Relaxed structures from a DFT study of As on S's site in free-standing monolayer 1T-PtS2

They can include metastable forms and reference structures, such as a clean host or a free molecule. Learned potentials proposed many of the starting structures, and made any amorphous part.

A slab (AsPt25S49, net moment 1 μB), relaxed in HSE06:
75
Lattice="17.6268 0 0 -8.8134 15.2653 0 0 0 18" pbc="T T F"
S 8.813 13.137 7.633
S 1.718 1.025 7.737
S 5.269 1.023 7.704
S 8.812 1.025 7.703
S 12.356 1.023 7.697
S 15.907 1.022 7.728
S 0.002 4.095 7.653
S 3.575 4.1 7.654
S 7.054 4.057 7.711
S 10.571 4.058 7.708
S 14.052 4.098 7.653
S -1.772 7.14 7.653
S 1.772 7.141 7.656
S 5.299 7.122 7.68
S 8.813 7.107 7.688
S 12.327 7.123 7.678
S -3.534 10.186 7.676
S -0.001 10.194 7.666
S 3.532 10.185 7.676
S 7.048 10.159 7.678
S 10.579 10.159 7.679
S -5.296 13.238 7.694
S -1.768 13.244 7.683
S 1.765 13.244 7.681
S 5.295 13.235 7.69
Pt 3.505 0.001 8.93
Pt 7.042 0.006 8.919
Pt 10.584 0.006 8.916
Pt 14.12 0 8.923
Pt 8.813 3.049 8.939
Pt -1.723 3.077 8.892
Pt 1.72 3.076 8.907
Pt 5.271 3.06 8.923
Pt 12.356 3.06 8.917
Pt -3.526 6.113 8.889
Pt 0.001 6.131 8.872
Pt 3.525 6.115 8.894
Pt 7.05 6.101 8.918
Pt 10.576 6.101 8.917
Pt 8.813 9.147 8.904
Pt -5.287 9.156 8.906
Pt -1.764 9.171 8.889
Pt 1.763 9.172 8.89
Pt 5.287 9.156 8.905
Pt -3.529 12.218 8.907
Pt -0.001 12.223 8.9
Pt 3.527 12.218 8.905
Pt 7.049 12.191 8.906
Pt 10.576 12.192 8.907
Pt 8.811 15.232 8.964
S 3.487 2.048 10.145
S 14.144 2.046 10.138
S -1.745 5.109 10.108
S 1.746 5.115 10.113
S 5.274 5.099 10.14
S 12.352 5.098 10.138
S -3.513 8.141 10.121
S 3.513 8.146 10.124
S 7.047 8.139 10.133
S 10.579 8.138 10.134
S -0.001 8.155 10.108
S -5.278 11.185 10.138
S -1.76 11.198 10.122
S 1.759 11.2 10.122
S 5.276 11.186 10.137
S 8.812 11.177 10.125
S -3.532 14.248 10.138
S 3.532 14.249 10.134
S 7.043 14.205 10.149
S 0.001 14.253 10.133
S 7.037 2.035 10.157
S 10.594 2.036 10.153
S 8.814 5.092 10.154
S -7.048 14.205 10.152
As 0.012 1.962 10.367

A slab (AsPt25S49, charge -1), relaxed in r2SCAN+rVV10:
75
Lattice="17.6178 0 0 -8.8089 15.2574 0 0 0 18" pbc="T T F"
S 3.621 4.128 7.643
S 13.992 4.128 7.645
S 8.806 13.112 7.648
S 5.281 1.022 7.716
S 8.807 1.023 7.714
S 12.332 1.022 7.718
S 7.062 4.074 7.714
S 10.552 4.074 7.714
S -1.768 7.12 7.716
S 1.764 7.119 7.716
S 5.297 7.133 7.714
S 8.807 7.121 7.715
S 12.317 7.133 7.714
S -3.531 10.17 7.714
S -0.001 10.172 7.703
S 3.528 10.17 7.715
S 7.042 10.157 7.717
S 10.572 10.157 7.716
S -5.293 13.223 7.717
S -1.765 13.225 7.702
S 1.762 13.225 7.704
S 5.288 13.223 7.72
S 1.735 1.032 7.768
S 15.877 1.033 7.769
S -0.004 4.045 7.767
Pt -0.002 12.207 8.948
Pt 3.518 0.003 8.966
Pt 7.044 0 8.954
Pt 10.569 0 8.956
Pt 14.094 0.003 8.969
Pt 1.776 3.064 8.979
Pt 5.294 3.057 8.955
Pt 8.807 3.052 8.966
Pt 12.318 3.057 8.957
Pt 15.836 3.065 8.983
Pt -0.002 6.104 8.966
Pt 3.533 6.113 8.955
Pt 7.049 6.105 8.96
Pt 10.565 6.105 8.961
Pt 14.082 6.113 8.956
Pt -5.287 9.156 8.966
Pt -1.763 9.157 8.955
Pt 1.76 9.156 8.955
Pt 5.284 9.155 8.967
Pt 8.807 9.151 8.962
Pt -3.526 12.208 8.955
Pt 3.522 12.207 8.957
Pt 7.043 12.195 8.96
Pt 10.57 12.194 8.958
Pt 8.806 15.241 8.985
S 3.54 2.046 10.199
S 7.048 2.022 10.215
S 10.564 2.023 10.216
S 14.072 2.046 10.201
S -1.781 5.102 10.2
S 1.778 5.101 10.198
S 5.287 5.089 10.198
S 8.807 5.084 10.211
S 12.326 5.089 10.199
S -3.517 8.149 10.215
S -0.002 8.148 10.2
S 3.513 8.148 10.215
S 7.044 8.138 10.211
S 10.571 8.139 10.211
S -5.274 11.193 10.216
S -1.76 11.193 10.196
S 1.755 11.193 10.197
S 5.271 11.192 10.218
S 8.807 11.184 10.202
S -7.048 14.22 10.201
S -3.52 14.238 10.2
S -0.003 14.236 10.196
S 3.514 14.237 10.202
S 7.043 14.221 10.203
As -0.002 2.039 10.357

A slab (AsPt25S49, charge -1), relaxed in HSE06:
75
Lattice="17.6268 0 0 -8.8134 15.2653 0 0 0 18" pbc="T T F"
S 5.287 1.023 7.736
S 8.813 1.026 7.733
S 12.339 1.023 7.736
S 3.629 4.131 7.665
S 7.068 4.077 7.736
S 10.559 4.077 7.736
S 13.997 4.132 7.666
S -1.767 7.121 7.736
S 1.767 7.121 7.736
S 5.302 7.136 7.736
S 8.813 7.124 7.737
S 12.325 7.136 7.737
S -3.532 10.174 7.733
S 0 10.175 7.719
S 3.532 10.174 7.733
S 7.047 10.16 7.737
S 10.579 10.16 7.737
S 8.813 13.111 7.667
S -5.293 13.228 7.737
S -1.765 13.232 7.719
S 1.765 13.232 7.719
S 5.293 13.228 7.737
S 1.738 1.032 7.79
S 15.888 1.032 7.789
S 0 4.044 7.789
Pt 0 12.213 8.943
Pt 3.523 0.002 8.966
Pt 7.05 0 8.952
Pt 10.576 0 8.953
Pt 14.103 0.002 8.966
Pt 1.784 3.066 8.977
Pt 5.302 3.059 8.956
Pt 8.813 3.053 8.968
Pt 12.325 3.059 8.956
Pt 15.843 3.066 8.977
Pt 0 6.105 8.966
Pt 3.537 6.116 8.956
Pt 7.054 6.109 8.963
Pt 10.572 6.109 8.963
Pt 14.089 6.116 8.956
Pt -5.288 9.16 8.968
Pt -1.762 9.16 8.953
Pt 1.762 9.16 8.953
Pt 5.288 9.16 8.968
Pt 8.813 9.155 8.963
Pt -3.525 12.213 8.953
Pt 3.524 12.213 8.953
Pt 7.048 12.198 8.957
Pt 10.578 12.198 8.957
Pt 8.813 15.241 8.978
S 3.547 2.044 10.18
S 7.056 2.021 10.196
S 10.571 2.021 10.196
S 14.079 2.044 10.18
S -1.781 5.104 10.179
S 1.78 5.104 10.179
S 5.292 5.091 10.18
S 8.813 5.087 10.193
S 12.334 5.091 10.18
S 7.049 8.143 10.193
S 10.578 8.143 10.193
S -3.515 8.154 10.196
S 0 8.151 10.178
S 3.515 8.154 10.196
S -5.273 11.198 10.197
S -1.757 11.198 10.173
S 1.757 11.198 10.173
S 5.272 11.198 10.197
S 8.813 11.19 10.181
S -7.047 14.225 10.18
S -3.518 14.244 10.178
S 0 14.242 10.173
S 3.517 14.244 10.178
S 7.046 14.225 10.181
As 0 2.037 10.335

A slab (AsPt25S49, charge -2, net moment 1 μB), relaxed in r2SCAN+rVV10:
75
Lattice="17.6178 0 0 -8.8089 15.2574 0 0 0 18" pbc="T T F"
S 3.62 4.121 7.643
S 8.81 13.114 7.64
S 5.282 1.024 7.714
S 8.805 1.031 7.714
S 12.332 1.026 7.724
S 7.067 4.07 7.712
S 10.554 4.073 7.726
S 13.997 4.124 7.652
S -1.76 7.115 7.707
S 1.761 7.118 7.707
S 5.286 7.132 7.696
S 8.804 7.122 7.723
S 12.322 7.133 7.724
S -3.532 10.169 7.708
S 0.018 10.181 7.681
S 3.508 10.182 7.693
S 7.045 10.155 7.706
S 10.575 10.154 7.709
S -5.29 13.225 7.711
S -1.765 13.225 7.695
S 1.76 13.171 7.662
S 5.286 13.226 7.712
S 1.737 1.032 7.768
S 15.879 1.035 7.771
S -0.004 4.039 7.771
Pt 3.533 6.112 8.948
Pt -1.77 9.149 8.949
Pt 1.76 9.157 8.943
Pt -3.523 12.207 8.948
Pt 0 12.206 8.937
Pt 3.517 12.21 8.944
Pt 7.042 12.193 8.948
Pt 3.521 0.002 8.965
Pt 7.047 0 8.951
Pt 10.571 0.003 8.953
Pt 14.094 0.002 8.968
Pt 8.811 3.049 8.972
Pt 1.778 3.062 8.983
Pt 5.299 3.059 8.955
Pt 12.316 3.054 8.965
Pt 15.836 3.063 8.99
Pt -3.53 6.118 8.962
Pt -0.003 6.101 8.964
Pt 7.042 6.115 8.962
Pt 10.565 6.107 8.968
Pt 5.294 9.145 8.957
Pt -5.283 9.156 8.968
Pt 8.805 9.154 8.96
Pt 10.572 12.193 8.952
Pt 8.807 15.239 8.983
S 3.544 2.043 10.201
S 7.05 2.021 10.215
S 14.071 2.042 10.207
S -1.779 5.103 10.206
S 1.78 5.101 10.2
S 5.287 5.093 10.194
S 8.817 5.081 10.223
S 12.32 5.089 10.212
S -3.537 8.14 10.236
S -0.002 8.148 10.189
S 3.516 8.148 10.2
S 7.065 8.138 10.231
S 10.571 8.14 10.219
S -5.273 11.196 10.212
S -1.757 11.193 10.189
S 1.755 11.193 10.184
S 5.271 11.191 10.205
S 8.806 11.188 10.194
S -7.046 14.218 10.199
S -3.518 14.235 10.198
S 0.001 14.231 10.184
S 3.517 14.229 10.195
S 7.045 14.215 10.199
S 10.563 2.074 10.253
As 0 2.034 10.36

A slab (AsPt25S49, charge +1), relaxed in rev-vdW-DF2:
75
Lattice="17.756 0 0 -8.878 15.3771 0 0 0 18" pbc="T T F"
S 3.599 4.128 7.725
S 7.104 4.092 7.71
S 10.652 4.092 7.71
S 14.157 4.128 7.725
S 5.32 7.182 7.71
S 8.878 7.176 7.688
S 12.436 7.182 7.71
S 7.094 10.255 7.711
S 10.662 10.255 7.711
S 8.878 13.271 7.726
S 5.313 1.011 7.783
S 8.878 1.01 7.75
S 12.443 1.011 7.784
S -1.757 7.171 7.784
S 1.757 7.171 7.784
S -3.538 10.259 7.751
S 0 10.254 7.774
S 3.538 10.259 7.751
S -5.322 13.345 7.784
S -1.774 13.325 7.773
S 1.774 13.325 7.774
S 5.322 13.346 7.785
S 1.763 1.032 7.898
S 15.993 1.033 7.898
S -0.001 4.086 7.898
Pt 7.107 6.153 8.94
Pt 10.649 6.153 8.94
Pt 8.878 9.222 8.941
Pt 5.348 3.082 8.992
Pt 8.878 3.075 8.969
Pt 12.408 3.082 8.993
Pt 3.568 6.166 8.992
Pt 14.188 6.166 8.993
Pt -5.326 9.227 8.97
Pt -1.776 9.231 9.014
Pt 1.776 9.231 9.014
Pt 5.326 9.227 8.97
Pt -3.547 12.299 9.014
Pt 0 12.302 9.018
Pt 3.547 12.299 9.014
Pt 7.097 12.28 8.994
Pt 10.659 12.28 8.994
Pt -1.771 15.375 9.013
Pt 1.771 15.375 9.013
Pt 1.846 3.116 9.134
Pt 15.91 3.116 9.135
Pt 0 6.168 9.072
Pt 8.878 15.296 9.135
Pt -5.312 15.368 9.072
Pt 5.312 15.369 9.073
As 0 2.051 10.237
S 7.114 2.064 10.234
S 10.642 2.064 10.234
S 5.356 5.142 10.219
S 8.878 5.137 10.191
S 12.4 5.143 10.22
S -3.569 8.205 10.235
S 3.569 8.205 10.235
S 7.112 8.195 10.192
S 10.644 8.195 10.192
S 8.878 11.243 10.221
S -5.332 11.26 10.235
S 5.332 11.26 10.236
S 3.629 2.064 10.31
S 14.127 2.064 10.311
S -1.826 5.187 10.311
S 1.826 5.186 10.31
S 0 8.226 10.277
S -1.779 11.274 10.259
S 1.779 11.274 10.259
S -7.075 14.279 10.311
S -3.529 14.339 10.276
S 3.529 14.339 10.277
S 7.075 14.279 10.312
S 0 14.356 10.259

A slab (AsPt25S49, net moment 1 μB), relaxed in rev-vdW-DF2:
75
Lattice="17.756 0 0 -8.878 15.3771 0 0 0 18" pbc="T T F"
S 8.878 1.021 7.732
S 3.62 4.14 7.69
S 7.111 4.099 7.713
S 10.645 4.099 7.713
S 14.136 4.141 7.691
S 5.33 7.184 7.713
S 8.878 7.176 7.701
S 12.425 7.184 7.713
S 7.097 10.245 7.714
S 10.659 10.245 7.714
S -3.548 10.254 7.732
S 0 10.252 7.737
S 3.548 10.254 7.733
S 8.878 13.248 7.693
S -1.775 13.326 7.737
S 1.776 13.327 7.738
S 1.756 1.036 7.843
S 5.318 1.02 7.752
S 12.438 1.02 7.752
S 16 1.037 7.844
S -0.001 4.078 7.842
S -1.768 7.172 7.751
S 1.768 7.172 7.751
S -5.327 13.336 7.753
S 5.327 13.337 7.754
Pt 7.105 -0.002 8.984
Pt 10.651 -0.001 8.984
Pt 5.344 3.081 8.976
Pt 8.878 3.075 8.968
Pt 12.411 3.081 8.977
Pt 0 6.16 9.023
Pt 3.565 6.164 8.976
Pt 7.107 6.153 8.952
Pt 10.649 6.153 8.952
Pt 14.191 6.164 8.977
Pt -5.327 9.226 8.969
Pt -1.776 9.229 8.984
Pt 1.776 9.229 8.984
Pt 5.327 9.226 8.969
Pt 8.878 9.221 8.953
Pt -3.549 12.3 8.984
Pt 0 12.302 8.982
Pt 3.549 12.3 8.985
Pt 7.098 12.284 8.978
Pt 10.657 12.284 8.978
Pt -5.32 15.373 9.024
Pt 5.32 15.373 9.025
Pt 1.821 3.102 9.065
Pt 15.933 3.103 9.067
Pt 8.878 15.326 9.068
S 7.111 2.051 10.225
S 10.645 2.051 10.226
S 5.344 5.135 10.211
S 8.878 5.13 10.202
S 12.411 5.136 10.212
S -3.556 8.209 10.226
S 0 8.219 10.239
S 3.556 8.208 10.226
S 7.107 8.198 10.203
S 10.649 8.199 10.203
S -5.323 11.269 10.227
S -1.775 11.277 10.228
S 1.775 11.277 10.228
S 5.323 11.268 10.227
S 8.878 11.256 10.213
S -3.535 14.343 10.239
S 3.535 14.343 10.24
S 0 14.351 10.227
As 0.001 2.052 10.31
S 3.603 2.062 10.26
S 14.151 2.061 10.262
S -1.811 5.168 10.261
S 1.811 5.166 10.259
S -7.085 14.302 10.261
S 7.086 14.302 10.262

A slab (AsPt25S49, charge -1), relaxed in rev-vdW-DF2:
75
Lattice="17.756 0 0 -8.878 15.3771 0 0 0 18" pbc="T T F"
S 3.649 4.158 7.637
S 14.106 4.158 7.639
S 8.877 13.216 7.643
S 5.324 1.029 7.708
S 8.878 1.031 7.704
S 12.431 1.029 7.71
S 7.118 4.105 7.705
S 10.637 4.105 7.705
S -1.78 7.174 7.708
S 1.779 7.174 7.708
S 5.34 7.188 7.705
S 8.878 7.176 7.705
S 12.416 7.188 7.705
S -3.557 10.249 7.704
S 3.558 10.249 7.706
S 7.099 10.236 7.707
S 10.657 10.236 7.707
S 0.001 10.25 7.692
S -5.333 13.326 7.71
S -1.778 13.328 7.692
S 1.778 13.328 7.693
S 5.332 13.327 7.712
S 1.748 1.04 7.765
S 16.005 1.042 7.767
S -0.002 4.073 7.765
Pt 7.102 -0.001 8.944
Pt 10.654 -0.001 8.946
Pt 5.339 3.079 8.947
Pt 12.416 3.08 8.949
Pt 3.562 6.16 8.947
Pt 14.194 6.161 8.948
Pt -1.775 9.228 8.945
Pt 1.775 9.227 8.945
Pt -3.551 12.302 8.945
Pt 0 12.302 8.937
Pt 3.551 12.302 8.947
Pt 3.548 0.002 8.96
Pt 14.206 0.002 8.962
Pt 1.794 3.089 8.974
Pt 8.878 3.075 8.957
Pt 15.96 3.089 8.978
Pt 0 6.151 8.959
Pt 7.106 6.152 8.951
Pt 10.65 6.152 8.951
Pt -5.327 9.227 8.957
Pt 5.328 9.226 8.958
Pt 8.878 9.222 8.952
Pt 7.1 12.289 8.952
Pt 10.655 12.289 8.95
Pt 8.877 15.357 8.979
S 7.106 2.037 10.206
S 10.649 2.037 10.207
S 3.572 2.061 10.191
S 14.182 2.061 10.194
S -1.795 5.143 10.193
S 1.795 5.141 10.191
S 5.331 5.128 10.189
S 8.878 5.123 10.201
S 12.425 5.128 10.19
S -3.543 8.213 10.207
S 0 8.212 10.191
S 3.543 8.211 10.206
S 7.101 8.201 10.202
S 10.655 8.201 10.202
S -5.313 11.279 10.207
S -1.771 11.28 10.186
S 1.771 11.28 10.187
S 5.313 11.278 10.209
S 8.878 11.271 10.193
S -7.1 14.329 10.194
S -3.544 14.348 10.19
S -0.001 14.347 10.186
S 3.543 14.348 10.193
S 7.099 14.329 10.196
As 0 2.054 10.363
